Relaxed point defects in Bi14WO24 (P1)

Each is one defect in a periodic cell, named by the atoms that it adds and removes. Nearby atoms may have rearranged, and its site needn't be the most stable one. Unless it was free, the lattice is the bulk crystal's, which may come from another functional.

One interstitial H atom (Bi28HO48W2, charge +1), loosely relaxed in r2SCAN:
79
Lattice="-4.4464 4.3533 -8.6187 4.3207 -4.4281 -8.6546 -8.7793 -8.8181 -0.0147" pbc="T T T"
Bi -0.132 -0.07 -17.257
O -1.197 -1.553 -15.973
O -8.363 -6.988 -15.205
O -4.128 -2.5 -15.178
Bi -6.534 -7.835 -14.524
Bi -3.123 -0.78 -14.386
Bi -4.995 -4.334 -14.321
O -1.859 -1.923 -13.114
O -6.181 -6.212 -13.027
O -9.058 -4.776 -13.043
O -3.335 -4.768 -12.9
O -6.187 -3.282 -12.926
O -4.671 -0.354 -12.889
O -7.491 -8.813 -12.845
O -1.893 1.187 -12.846
H -7.376 -8.095 -12.17
Bi -7.423 -5.242 -11.617
Bi -2.27 -3.526 -11.59
Bi -5.767 -1.601 -11.565
Bi -5.68 -10.444 -11.535
Bi -0.823 0.041 -11.462
Bi -3.903 -7.006 -11.329
Bi -4.013 1.849 -11.303
O -8.217 -7.187 -10.893
O -8.399 -2.569 -10.664
O -3.971 -2.52 -10.718
O 0.476 -2.531 -10.681
O -5.027 -8.552 -9.971
O -2.392 -8.034 -9.975
O -5.575 -5.908 -9.99
O -2.898 -5.353 -9.988
O -2.394 0.708 -10.012
O -11.742 -5.458 -9.906
O -5.05 0.348 -9.924
W -8.334 -2.719 -8.884
W 0.35 -2.604 -8.9
Bi -6.451 -7.476 -8.679
Bi -6.507 1.4 -8.659
Bi -3.435 -9.452 -8.594
Bi -1.452 -6.424 -8.577
Bi -4.477 -4.467 -8.647
Bi -3.502 -0.687 -8.598
Bi -10.263 -6.454 -8.483
O -8.584 -4.438 -8.442
O 0.116 -4.312 -8.407
O -6.712 -2.18 -8.373
O -1.04 -1.594 -8.389
O -6.896 -10.797 -8.255
O -9.632 -1.723 -8.147
O -5.558 -5.913 -7.311
O -2.904 -5.316 -7.285
O -5.045 -8.529 -7.248
O -2.417 -8.005 -7.231
O -11.599 -5.231 -7.228
O -5.15 0.25 -7.191
O -2.53 0.805 -7.245
O -3.977 -2.537 -6.564
O -8.517 -6.88 -6.53
Bi -4.017 -6.958 -5.914
Bi -4.13 1.684 -5.85
Bi -5.707 -10.384 -5.748
Bi -7.417 -5.2 -5.735
Bi -2.208 -3.471 -5.737
Bi -5.761 -1.611 -5.738
Bi -0.554 0.084 -5.672
O -6.165 -6.348 -4.473
O -4.605 -0.291 -4.509
O -3.249 -4.682 -4.379
O -7.659 -9.148 -4.317
O -1.752 -1.819 -4.302
O -1.724 1.144 -4.288
O -8.915 -4.755 -4.202
O -6.146 -3.173 -4.183
Bi -6.533 -7.924 -3.001
Bi -2.995 -0.75 -2.958
Bi -4.876 -4.28 -2.916
O -8.25 -6.973 -2.051
O -3.894 -2.556 -2.082
O -1.206 -1.358 -1.377

One interstitial H atom (Bi28HO48W2, charge -1), loosely relaxed in r2SCAN:
79
Lattice="-4.4464 4.3533 -8.6187 4.3207 -4.4281 -8.6546 -8.7793 -8.8181 -0.0147" pbc="T T T"
Bi -8.877 -8.881 -17.208
O -1.186 -1.526 -15.92
O -8.478 -7.051 -15.155
O -3.991 -2.594 -15.172
Bi -3.069 -0.817 -14.363
Bi -6.634 -7.914 -14.338
Bi -4.978 -4.365 -14.349
O -7.697 -9.119 -12.984
O -9.038 -4.782 -13.047
O -6.201 -3.24 -13.002
O -1.847 -1.899 -13.032
O -4.704 -0.381 -12.978
O -6.222 -6.246 -12.937
O -3.307 -4.786 -12.93
O -1.832 1.209 -12.835
Bi -5.801 -10.368 -11.601
Bi -7.435 -5.181 -11.578
Bi -2.249 -3.56 -11.574
Bi -5.764 -1.611 -11.584
Bi -0.576 0.117 -11.538
Bi -3.901 -6.943 -11.312
Bi -3.928 1.903 -11.25
O -8.378 -6.958 -10.715
O -4.024 -2.654 -10.712
O 0.439 -2.511 -10.661
O -8.075 -2.461 -10.487
O -2.756 -5.449 -10.09
O -5.128 -8.5 -10.019
O -2.449 -8.133 -10
O -5.526 -5.812 -9.991
O -11.644 -5.379 -9.919
O -5.002 0.279 -9.908
O -2.373 0.788 -9.93
W 0.461 -2.678 -8.883
W -8.524 -2.669 -8.756
O -10.269 -2.244 -8.795
Bi -3.563 -9.52 -8.674
Bi -6.447 -7.353 -8.65
H -6.336 -3.245 -8.685
Bi -1.458 -6.5 -8.617
Bi -4.551 -4.293 -8.636
Bi -3.416 -0.62 -8.579
Bi -6.441 1.353 -8.587
Bi -10.187 -6.441 -8.533
O 0.009 -4.355 -8.445
O 2.127 -2.341 -8.335
O -8.59 -4.397 -8.218
O -0.707 -1.511 -8.198
O -7.841 -1.421 -7.656
O -5.108 -8.473 -7.263
O -2.432 -8.125 -7.269
O -5.538 -5.803 -7.287
O -2.758 -5.43 -7.19
O -11.624 -5.347 -7.21
O -5.019 0.255 -7.213
O -2.402 0.784 -7.182
O -4.009 -2.659 -6.587
O -8.372 -6.945 -6.517
Bi -3.924 -6.972 -5.954
Bi -7.408 -5.171 -5.755
Bi -2.183 -3.558 -5.76
Bi -3.955 1.795 -5.828
Bi -5.729 -10.359 -5.724
Bi -5.724 -1.607 -5.711
Bi -0.526 0.083 -5.635
O -6.192 -6.236 -4.38
O -9.084 -4.748 -4.356
O -3.245 -4.721 -4.373
O -4.576 -0.341 -4.429
O -1.789 1.198 -4.357
O -1.749 -1.844 -4.317
O -6.137 -3.168 -4.176
O -7.718 -9.107 -4.141
Bi -6.574 -7.818 -2.904
Bi -4.898 -4.343 -2.933
Bi -2.981 -0.826 -2.942
O -8.329 -6.874 -2.09
O -3.866 -2.619 -2.091
O -1.103 -1.405 -1.321

One interstitial H atom (Bi28HO48W2, atomic moments summing to 0.7 μB), loosely relaxed in r2SCAN:
79
Lattice="-4.4464 4.3533 -8.6187 4.3207 -4.4281 -8.6546 -8.7793 -8.8181 -0.0147" pbc="T T T"
Bi -8.884 -8.876 -17.225
O -1.185 -1.526 -15.927
O -8.466 -7.03 -15.152
O -4.058 -2.569 -15.183
Bi -3.082 -0.817 -14.375
Bi -6.648 -7.91 -14.34
Bi -4.983 -4.363 -14.341
O -1.853 -1.911 -13.053
O -7.698 -9.129 -12.996
O -3.296 -4.778 -12.956
O -6.175 -3.266 -12.967
O -4.719 -9.139 -12.932
O -6.207 -6.27 -12.903
O -4.665 -0.382 -12.939
O -1.826 1.218 -12.825
Bi -5.81 -10.382 -11.593
Bi -7.445 -5.179 -11.586
Bi -2.227 -3.546 -11.607
Bi -5.724 -1.617 -11.564
Bi -0.571 0.11 -11.539
Bi -3.98 -6.989 -11.333
Bi -3.918 1.885 -11.261
O -8.375 -6.964 -10.725
O -3.971 -2.644 -10.672
O 0.414 -2.503 -10.642
O -8.063 -2.443 -10.471
O -5.152 -8.49 -10.011
O -2.473 -8.097 -9.997
O -5.557 -5.827 -9.98
O -2.874 -5.399 -10.006
O -11.648 -5.379 -9.934
O -4.998 0.266 -9.912
O -2.369 0.792 -9.931
W 0.465 -2.68 -8.864
W -8.592 -2.683 -8.776
Bi -3.588 -9.498 -8.664
H -6.122 -3.209 -8.692
O -10.336 -2.306 -8.748
Bi -6.505 -7.357 -8.646
Bi -10.202 -6.453 -8.553
Bi -1.472 -6.502 -8.612
Bi -4.445 -4.435 -8.634
Bi -3.409 -0.638 -8.575
Bi -6.426 1.354 -8.599
O 0.011 -4.357 -8.429
O -8.424 -4.419 -8.326
O 2.143 -2.348 -8.339
O -0.685 -1.514 -8.151
O -7.781 -1.54 -7.656
O -5.138 -8.473 -7.254
O -2.455 -8.09 -7.265
O -5.551 -5.831 -7.297
O -2.861 -5.369 -7.275
O -11.624 -5.336 -7.225
O -5.011 0.256 -7.22
O -2.395 0.798 -7.197
O -3.975 -2.649 -6.623
O -8.384 -6.922 -6.507
Bi -4.005 -7.015 -5.921
Bi -3.951 1.815 -5.843
Bi -5.742 -10.372 -5.728
Bi -7.412 -5.158 -5.729
Bi -2.178 -3.513 -5.729
Bi -5.707 -1.602 -5.711
Bi -0.526 0.099 -5.648
O -4.572 -9.106 -4.479
O -6.167 -6.273 -4.426
O -4.568 -0.34 -4.425
O -1.783 1.21 -4.359
O -3.236 -4.689 -4.35
O -1.775 -1.834 -4.317
O -7.712 -9.115 -4.155
O -6.142 -3.188 -4.2
Bi -6.59 -7.828 -2.912
Bi -4.89 -4.315 -2.932
Bi -2.987 -0.797 -2.933
O -8.328 -6.87 -2.095
O -3.932 -2.566 -2.076
O -1.1 -1.417 -1.324
